Relaxed structures: P4/nmm LiOH(001) on Pnma Sr3GeO(010)

4 cells of LiOH(001) on 1 of Sr3GeO(010), with [010] along [100]; the film is strained by +1.7% and +1.5% in the plane and −1.5% along its normal. The learned potential PET-MAD placed the film on the substrate, for up to three pairs of terminations. DFT then relaxed up to 6 Å on each side of the interface, with the rest of the substrate held and the rest of the film rigid, and the same atoms of each slab alone.

The interface (10 Ge, 40 H, 40 Li, 50 O and 30 Sr atoms), relaxed in r2SCAN+rVV10:
170
Lattice="7.1166 0 0 0 7.1282 0 0 0 60.48" pbc="T T F"
O 3.639 3.915 7.652
Sr 5.51 5 7.851
Sr 2.041 5.384 7.893
Sr 3.467 2.792 9.68
Sr 7.018 0.613 9.955
Ge 0.242 3.669 10.006
Ge 3.856 6.902 9.966
Sr 5.536 5.107 12.102
Sr 2.006 5.509 12.088
O 0.027 0.052 12.424
O 3.579 3.509 12.496
Sr 5.129 1.579 12.781
Sr 1.606 1.997 12.786
Ge 3.441 0.027 14.98
Ge 6.999 3.537 14.98
Sr 3.603 3.969 14.98
Sr 0.045 6.723 14.98
Sr 5.167 1.61 17.202
Sr 1.608 1.954 17.202
O 0 0 17.497
O 3.558 3.564 17.497
Sr 5.508 5.174 17.791
Sr 1.95 5.518 17.791
Sr 7.072 0.405 20.014
Sr 3.513 3.159 20.014
Ge 0.117 3.591 20.014
Ge 3.675 7.101 20.014
Sr 5.508 5.174 22.237
Sr 1.95 5.518 22.237
O 0 0 22.531
O 3.558 3.564 22.531
Sr 5.167 1.61 22.826
Sr 1.608 1.954 22.826
Ge 3.441 0.027 25.048
Ge 6.999 3.537 25.048
Sr 3.603 3.969 25.048
Sr 0.045 6.723 25.048
Sr 5.176 1.638 27.204
Sr 1.628 1.961 27.204
O 3.56 3.515 27.536
O 0.002 0.054 27.603
Sr 5.456 5.181 27.892
Sr 1.938 5.464 27.911
Sr 7.07 0.61 30.032
Ge 0.143 3.663 29.953
Ge 3.73 6.88 30.104
Sr 3.52 2.803 30.229
Sr 5.428 5.046 32.11
Sr 1.922 5.209 32.103
O 3.605 3.671 32.442
H 5.058 0.34 33.17
H 2.078 0.461 33.216
H 2.486 3.497 33.66
H 4.641 3.506 33.673
O 1.819 7.108 34.023
O 5.344 7.074 34.017
O 1.855 3.715 34.414
O 5.304 3.704 34.415
Li 0.017 0.08 34.807
Li 3.585 0.049 34.938
Li 1.803 1.869 35.043
Li 5.354 1.856 34.998
Li 0.019 3.627 35.005
Li 1.827 5.446 35.203
Li 5.327 5.446 35.192
Li 3.582 3.675 35.439
O 0.016 1.773 35.77
O 0.021 5.523 35.83
O 3.582 1.75 35.859
O 3.577 5.564 36.005
H 7.114 1.696 36.728
H 3.597 1.578 36.805
H 0.018 5.598 36.789
H 3.574 5.736 36.95
H 1.784 0.115 37.312
H 5.378 0.105 37.312
H 1.755 3.649 37.314
H 5.408 3.648 37.313
O 1.803 0.099 38.274
O 5.361 0.099 38.274
O 1.803 3.663 38.274
O 5.361 3.663 38.274
Li 0.024 0.098 39.092
Li 3.582 0.098 39.092
Li 1.803 1.881 39.092
Li 5.361 1.881 39.092
Li 0.024 3.662 39.092
Li 3.582 3.662 39.092
Li 1.803 5.445 39.092
Li 5.361 5.445 39.092
O 0.024 1.88 39.91
O 3.582 1.88 39.91
O 0.024 5.444 39.91
O 3.582 5.444 39.91
H 0.023 1.88 40.874
H 3.582 1.88 40.874
H 0.023 5.444 40.874
H 3.582 5.444 40.874
H 1.803 0.099 41.337
H 5.361 0.099 41.337
H 1.803 3.663 41.337
H 5.361 3.663 41.337
O 1.803 0.099 42.301
O 5.361 0.099 42.301
O 1.803 3.663 42.301
O 5.361 3.663 42.301
Li 0.024 0.098 43.119
Li 3.582 0.098 43.119
Li 1.803 1.881 43.119
Li 5.361 1.881 43.119
Li 0.024 3.662 43.119
Li 3.582 3.662 43.119
Li 1.803 5.445 43.119
Li 5.361 5.445 43.119
O 0.024 1.88 43.937
O 3.582 1.88 43.937
O 0.024 5.444 43.937
O 3.582 5.444 43.937
H 0.023 1.88 44.901
H 3.582 1.88 44.901
H 0.023 5.444 44.901
H 3.582 5.444 44.901
H 1.803 0.099 45.364
H 5.361 0.099 45.364
H 1.803 3.663 45.364
H 5.361 3.663 45.364
O 1.803 0.099 46.328
O 5.361 0.099 46.328
O 1.803 3.663 46.328
O 5.361 3.663 46.328
Li 0.024 0.098 47.147
Li 3.582 0.098 47.147
Li 1.803 1.881 47.146
Li 5.361 1.881 47.146
Li 0.024 3.662 47.147
Li 3.582 3.662 47.147
Li 1.803 5.445 47.146
Li 5.361 5.445 47.146
O 0.024 1.88 47.964
O 3.582 1.88 47.964
O 0.024 5.444 47.964
O 3.582 5.444 47.964
H 0.02 1.875 48.923
H 3.578 1.875 48.923
H 0.02 5.439 48.923
H 3.578 5.439 48.923
H 1.773 0.102 49.354
H 5.332 0.102 49.354
H 1.773 3.666 49.354
H 5.332 3.666 49.354
O 1.783 0.109 50.314
O 5.342 0.109 50.314
O 1.783 3.673 50.314
O 5.342 3.673 50.314
Li 0.002 0.108 51.133
Li 3.561 0.108 51.133
Li 1.784 1.893 51.133
Li 5.342 1.893 51.133
Li 0.002 3.672 51.133
Li 3.561 3.672 51.133
Li 1.784 5.457 51.133
Li 5.342 5.457 51.133
O 0.004 1.891 51.95
O 3.562 1.891 51.95
O 0.004 5.455 51.95
O 3.562 5.455 51.95
H 0.002 1.885 52.907
H 3.56 1.885 52.907
H 0.002 5.449 52.907
H 3.56 5.449 52.907

The strained slab of P4/nmm LiOH(001) alone (40 H, 40 Li and 40 O atoms), relaxed in r2SCAN+rVV10:
120
Lattice="7.1166 0 0 0 7.1282 0 0 0 33.6" pbc="T T F"
H 1.82 0.099 7.006
H 5.378 0.086 7.005
H 1.819 3.649 7.006
H 5.378 3.661 7.005
O 1.823 0.098 7.963
O 5.381 0.095 7.963
O 1.823 3.659 7.963
O 5.381 3.661 7.963
Li 0.043 0.098 8.78
Li 3.601 0.098 8.78
Li 1.822 1.879 8.784
Li 5.38 1.879 8.774
Li 0.043 3.662 8.78
Li 3.601 3.662 8.78
Li 1.822 5.443 8.775
Li 5.381 5.442 8.782
O 0.043 1.88 9.597
O 3.604 1.88 9.597
O 0.045 5.444 9.596
O 3.602 5.444 9.596
H 0.019 1.873 10.557
H 3.596 1.869 10.557
H 0.036 5.433 10.556
H 3.581 5.434 10.556
H 1.814 0.089 11.002
H 5.375 0.082 11.001
H 1.816 3.647 11.001
H 5.373 3.653 11.001
O 1.825 0.093 11.961
O 5.383 0.093 11.961
O 1.825 3.657 11.961
O 5.383 3.657 11.961
Li 0.045 0.092 12.78
Li 3.604 0.092 12.78
Li 1.825 1.876 12.779
Li 5.383 1.876 12.779
Li 0.045 3.656 12.78
Li 3.604 3.656 12.78
Li 1.825 5.44 12.779
Li 5.383 5.44 12.779
O 0.046 1.875 13.598
O 3.604 1.875 13.598
O 0.046 5.439 13.598
O 3.604 5.439 13.598
H 0.045 1.874 14.561
H 3.604 1.874 14.561
H 0.045 5.438 14.561
H 3.604 5.438 14.561
H 1.825 0.093 15.024
H 5.383 0.093 15.024
H 1.825 3.657 15.024
H 5.383 3.657 15.024
O 1.825 0.093 15.988
O 5.383 0.093 15.988
O 1.825 3.657 15.988
O 5.383 3.657 15.988
Li 0.045 0.092 16.807
Li 3.604 0.092 16.807
Li 1.825 1.876 16.806
Li 5.383 1.876 16.806
Li 0.045 3.656 16.807
Li 3.604 3.656 16.807
Li 1.825 5.44 16.806
Li 5.383 5.44 16.806
O 0.046 1.875 17.625
O 3.604 1.875 17.625
O 0.046 5.439 17.625
O 3.604 5.439 17.625
H 0.045 1.874 18.588
H 3.604 1.874 18.588
H 0.045 5.438 18.588
H 3.604 5.438 18.588
H 1.825 0.093 19.051
H 5.383 0.093 19.051
H 1.825 3.657 19.051
H 5.383 3.657 19.051
O 1.825 0.093 20.015
O 5.383 0.093 20.015
O 1.825 3.657 20.015
O 5.383 3.657 20.015
Li 0.045 0.092 20.834
Li 3.604 0.092 20.834
Li 1.825 1.876 20.833
Li 5.383 1.876 20.833
Li 0.045 3.656 20.834
Li 3.604 3.656 20.834
Li 1.825 5.44 20.833
Li 5.383 5.44 20.833
O 0.046 1.875 21.652
O 3.604 1.875 21.652
O 0.046 5.439 21.652
O 3.604 5.439 21.652
H 0.041 1.869 22.611
H 3.6 1.869 22.611
H 0.041 5.433 22.611
H 3.6 5.433 22.611
H 1.795 0.096 23.041
H 5.353 0.096 23.041
H 1.795 3.66 23.041
H 5.353 3.66 23.041
O 1.805 0.103 24.001
O 5.364 0.103 24.001
O 1.805 3.667 24.001
O 5.364 3.667 24.001
Li 0.024 0.102 24.82
Li 3.582 0.102 24.82
Li 1.806 1.887 24.82
Li 5.364 1.887 24.82
Li 0.024 3.666 24.82
Li 3.582 3.666 24.82
Li 1.806 5.451 24.82
Li 5.364 5.451 24.82
O 0.026 1.885 25.638
O 3.584 1.885 25.638
O 0.026 5.449 25.638
O 3.584 5.449 25.638
H 0.024 1.879 26.595
H 3.582 1.879 26.595
H 0.024 5.443 26.595
H 3.582 5.443 26.595
